Relaxed surfaces of Sn2Nb2O7 (I-42d)

Miller indices refer to the conventional cell with roughly a = 7.5 Å, c = 10.6 Å. A slab's termination, or an adsorbate's site, needn't be the most stable one. Unless it was free, the lattice is the bulk crystal's, which may come from another functional.

A (101) slab (8 Nb, 28 O and 8 Sn atoms), relaxed in r2SCAN with the first 17 atoms held:
44
Lattice="7.529 0 0 -3.7645 6.5108 0 0 0 27.0624" pbc="T T F"
O 2.255 2.989 11.357
Nb 1.882 1.09 11.59
Sn 0.265 4.32 11.625
Nb 3.808 4.32 11.625
Nb 5.647 1.04 11.66
O 2.255 5.651 11.893
O 0 1.59 11.997
O -2.433 5.69 12.139
O 5.274 1.449 13.529
O 3.765 3.757 13.533
O 2.433 1.205 13.574
O 0 4.315 13.929
Sn -1.882 5.552 14.48
Sn -0.265 2.143 14.696
Nb 3.721 2.143 14.696
Sn 1.882 5.246 14.912
O 3.765 6.482 15.464
O 0.677 0.327 7.312
Sn 0.731 3.94 7.362
O 1.951 5.602 7.816
Sn 2.675 0.901 7.926
O 2.304 2.824 7.88
Nb 3.368 6.295 8.661
Sn 5.497 3.125 8.869
O -0.229 3.942 9.31
O 6.182 1.088 9.721
O 3.95 4.794 9.738
O 1.484 0.659 9.835
O 5.114 2.974 11.153
O 3.798 0.565 11.37
O 3.925 0.398 15.823
O 2.495 2.951 15.822
O 5.308 2.898 15.911
O 1.29 4.935 17.336
O -0.09 2.348 17.613
Nb 0.041 6.447 17.618
Sn 0.172 0.134 17.666
Nb 5.574 3.11 17.729
O -1.308 4.871 17.935
O 2.236 1.065 17.963
Nb 1.83 3.138 18.088
O 3.789 3.447 18.235
O 5.074 1.117 18.292
O 1.43 3.398 19.726

A (110) slab (16 Nb, 56 O and 16 Sn atoms), relaxed in r2SCAN with the first 30 atoms held:
88
Lattice="10.6476 0 0 0 10.6244 0 0 0 25.4276" pbc="T T F"
Sn 1.144 3.984 11.196
Sn 6.467 9.296 11.196
Nb 9.347 1.328 11.352
Nb 6.685 3.984 11.413
Nb 4.023 6.64 11.352
Nb 1.362 9.296 11.413
Sn 3.806 1.328 11.57
Sn 9.129 6.64 11.57
O 7.86 2.569 12.061
O 2.536 7.882 12.061
O 2.009 0.087 12.588
O 7.333 5.399 12.588
O 5.324 0 12.714
O 0 1.972 12.714
O 5.324 3.34 12.714
O 0 5.312 12.714
O 5.324 7.284 12.714
O 0 8.653 12.714
O 8.639 0.087 12.84
O 3.315 5.399 12.84
O 2.788 2.569 13.367
O 8.111 7.882 13.367
Sn 6.842 1.328 13.857
Sn 1.518 6.64 13.857
Nb 3.962 3.984 14.014
Nb 9.286 9.296 14.014
Nb 1.3 1.328 14.075
Nb 6.624 6.64 14.075
Sn 9.504 3.984 14.232
Sn 4.18 9.296 14.232
Sn 0.735 0.546 6.479
Sn 9.206 8.379 7.024
O 0.091 2.567 7.317
O 0.351 7.136 7.266
O 8.781 4.826 7.356
O 2.783 10.517 7.47
O 10.254 10.026 7.63
O 7.948 2.221 8.015
O 2.902 7.788 8.18
Nb 9.687 3.588 8.331
Sn 7.243 5.957 8.302
Nb 3.64 9.465 8.614
O 5.444 10.463 8.639
Nb 1.255 6.766 8.755
O 8.459 7.496 8.776
Nb 6.706 1.315 8.962
Sn 3.94 4.19 9.096
O 0.397 4.955 9.079
O 5.859 2.614 9.968
O 7.82 4.653 10.022
O 2.747 5.864 10.047
O 9.87 2.683 10.144
O 0.651 7.898 10.063
O 2.676 9.99 10.125
O 7.754 0.528 10.255
O 4.678 8.119 10.298
O 2.93 3.003 10.371
O 5.166 5.167 10.702
O 10.543 10.591 10.869
O 5.429 5.279 14.559
O 0.157 10.479 14.726
O 0.646 2.807 15.13
O 2.394 8.316 15.057
O 8.217 5.84 15.172
O 2.647 4.678 15.302
O 6.102 7.995 15.284
O 2.577 0.552 15.381
O 4.673 2.586 15.365
O 8.151 9.965 15.405
O 10.113 7.926 15.46
Sn 1.384 9.503 16.332
O 4.926 10.268 16.349
Nb 9.265 6.627 16.465
Nb 4.069 1.453 16.672
O 7.512 2.184 16.652
Nb 1.684 4.153 16.813
O 10.527 5.151 16.788
Sn 8.729 0.645 17.125
Nb 6.285 8.901 17.097
O 2.422 2.475 17.247
O 8.024 7.534 17.412
O 5.718 4.714 17.798
O 2.541 5.205 17.958
O 5.233 7.879 18.11
O 7.19 10.138 18.072
O 4.973 1.824 18.162
Sn 6.765 3.067 18.404
Sn 4.589 5.858 18.948

A (101) slab (8 Nb, 28 O and 8 Sn atoms), relaxed in r2SCAN with the first 18 atoms held:
44
Lattice="7.529 0 0 -3.7645 6.5108 0 0 0 25.6752" pbc="T T F"
O 5.096 2.95 11.115
O 3.765 0.539 11.256
O 2.255 2.989 11.36
Nb 1.882 1.09 11.593
Sn 0.265 4.32 11.628
Nb 3.808 4.32 11.628
Nb 5.647 1.04 11.664
O 2.255 5.651 11.897
O 0 1.59 12.001
O -2.433 5.69 12.142
O 5.274 1.449 13.533
O 3.765 3.757 13.536
O 2.433 1.205 13.578
O 0 4.315 13.932
Sn -1.882 5.552 14.484
Sn -0.265 2.143 14.7
Nb 3.721 2.143 14.7
Sn 1.882 5.246 14.916
O 2.516 5.446 7.382
O -0.257 1.576 7.481
O -2.118 5.878 7.555
O 4.024 1.537 7.972
Nb 3.74 6.476 8.291
Sn 2.02 3.744 8.441
Sn 5.685 2.63 8.503
Sn -0.553 6.449 8.626
O 0.398 4.88 9.306
O 1.591 0.622 9.78
O 6.239 0.895 9.78
O 3.59 4.804 9.776
O 3.69 0.408 15.885
O 5.29 2.901 15.897
O 2.392 2.99 15.976
O 6.913 0.196 16.104
Nb 5.509 3.196 17.745
Nb -0.093 6.504 17.714
Nb 1.895 3.118 17.804
O -1.374 5.004 17.828
O 1.29 4.992 17.825
O -0.079 2.578 17.975
Sn 7.151 0.23 18.126
O 5.135 1.216 18.303
O 2.346 1.255 18.356
O 3.751 3.59 18.383

A (112) slab (12 Nb, 42 O and 12 Sn atoms), relaxed in r2SCAN with the first 22 atoms held:
66
Lattice="7.5208 0 0 0 10.6476 0 0 0 27.6738" pbc="T T F"
O 1.376 5.324 12.679
O 5.137 7.986 12.679
O 6.144 5.45 12.763
O 2.383 7.86 12.763
Nb 0.001 3.962 13.141
Nb 3.762 9.347 13.141
Sn 3.607 3.806 13.295
Sn 7.368 9.504 13.295
O 2.343 0 13.647
O 6.103 2.662 13.647
O 1.459 2.788 13.686
O 5.219 10.522 13.686
O 0.003 0.653 14.893
O 3.764 2.009 14.893
Sn 5.749 6.467 14.911
Sn 1.988 6.842 14.911
O 3.736 5.324 15.043
O 7.496 7.986 15.043
Nb 1.834 1.3 15.065
Nb 5.594 1.362 15.065
O 7.346 4.671 15.07
O 3.586 8.639 15.07
Sn 2.164 8.251 6.78
Sn 6.03 7.097 7.297
O 6.933 5.327 7.793
O 0.278 8.193 7.766
O 3.211 9.799 8.1
O 3.197 7.171 8.207
O 0.258 2.731 8.882
Sn 3.42 4.441 9.309
Nb 7.355 4.41 9.361
Nb 3.579 8.636 9.433
O 5.459 7.862 9.503
Sn 7.425 9.177 9.591
O 1.415 5.334 9.853
O 5.626 5.023 10.139
Sn 1.744 1.415 10.153
O 1.791 8.326 10.151
O 2.839 3.084 10.716
O 3.605 6.377 10.894
O 7.355 7.221 11.128
O 3.823 9.613 11.185
O 7.265 3.511 11.337
Nb 5.557 6.6 11.345
Sn 5.995 1.683 11.446
Nb 1.744 6.716 11.396
O 0.293 0.893 11.598
O 4.994 0.071 16.326
O 2.395 0.104 16.42
O 1.384 2.636 16.446
O 6.23 2.592 16.371
O 2.034 7.991 16.693
Nb 0.044 3.979 16.806
Nb 3.616 9.266 16.934
Sn 7.483 9.089 16.966
Sn 3.527 4.253 17.07
O 5.319 8.258 17.336
O 1.52 5.126 17.432
O 6.325 4.904 17.908
O 3.85 6.093 18.096
O 0.099 7.357 18.305
Nb 5.739 6.705 18.589
Nb 2.082 6.963 18.657
O 3.043 8.752 18.69
O 1.918 6.515 20.289
O 5.548 6.908 20.258

A (100) slab (12 Nb, 42 O and 12 Sn atoms), relaxed in r2SCAN with the first 26 atoms held:
66
Lattice="7.529 0 0 0 10.6244 0 0 0 26.0735" pbc="T T F"
O 1.509 2.743 11.155
O 2.255 10.538 11.155
O 5.096 0.087 11.332
O 6.197 2.569 11.332
Sn 3.5 3.984 11.705
Nb 7.486 3.984 11.705
Sn 0.265 9.296 11.705
Nb 3.808 9.296 11.705
O 6.197 5.399 12.078
O 5.096 7.882 12.078
O 1.509 5.225 12.256
O 2.255 8.055 12.256
Sn 5.647 1.328 13.323
Nb 1.882 6.64 13.544
O 0 0 13.587
O 3.765 2.656 13.587
O 0 3.34 13.587
O 3.765 5.996 13.587
Nb 5.647 6.64 13.631
O 0 7.284 13.587
O 3.765 9.94 13.587
Sn 1.882 1.328 13.852
O 6.02 5.225 14.919
O 5.274 8.055 14.919
O 1.332 5.399 15.097
O 2.433 7.882 15.097
O 6.858 4.303 6.612
Sn 4.859 3.875 7.076
O 3.492 8.095 7.16
O 1.952 4.98 7.498
Sn 7.472 9.735 7.455
Nb 0.481 4.006 8
Nb 3.728 9.547 8.185
O 5.363 10.568 8.239
O 1.286 2.334 8.281
O 4.808 5.579 8.281
O 7.267 7.962 8.283
O 2.091 10.426 8.346
O 6.029 2.746 8.581
Sn 2.924 6.401 8.679
Sn 6.227 6.744 9.597
O 3.718 1.702 9.669
O 0.032 4.783 9.702
O 7.472 0.559 9.819
Nb 5.737 1.36 9.777
O 3.855 8.673 9.786
Nb 1.887 1.327 9.851
Sn 7.194 8.997 15.549
Nb 0.023 4.117 15.561
Nb 3.628 9.252 15.579
O 5.439 10.605 15.782
O 2.464 0.107 15.896
O 1.297 2.568 15.9
Sn 4.011 4.465 15.861
O 5.969 2.767 16.104
Nb 5.678 1.246 17.091
O 4.168 5.919 17.169
O 6.934 7.539 17.233
O 7.501 4.698 17.302
O 4.09 8.807 17.294
Nb 1.798 1.553 17.434
Sn 1.048 6.435 17.732
O 7.484 0.842 17.753
O 3.97 1.381 17.773
Sn 5.093 7.242 18.358
O 1.853 2.767 18.634
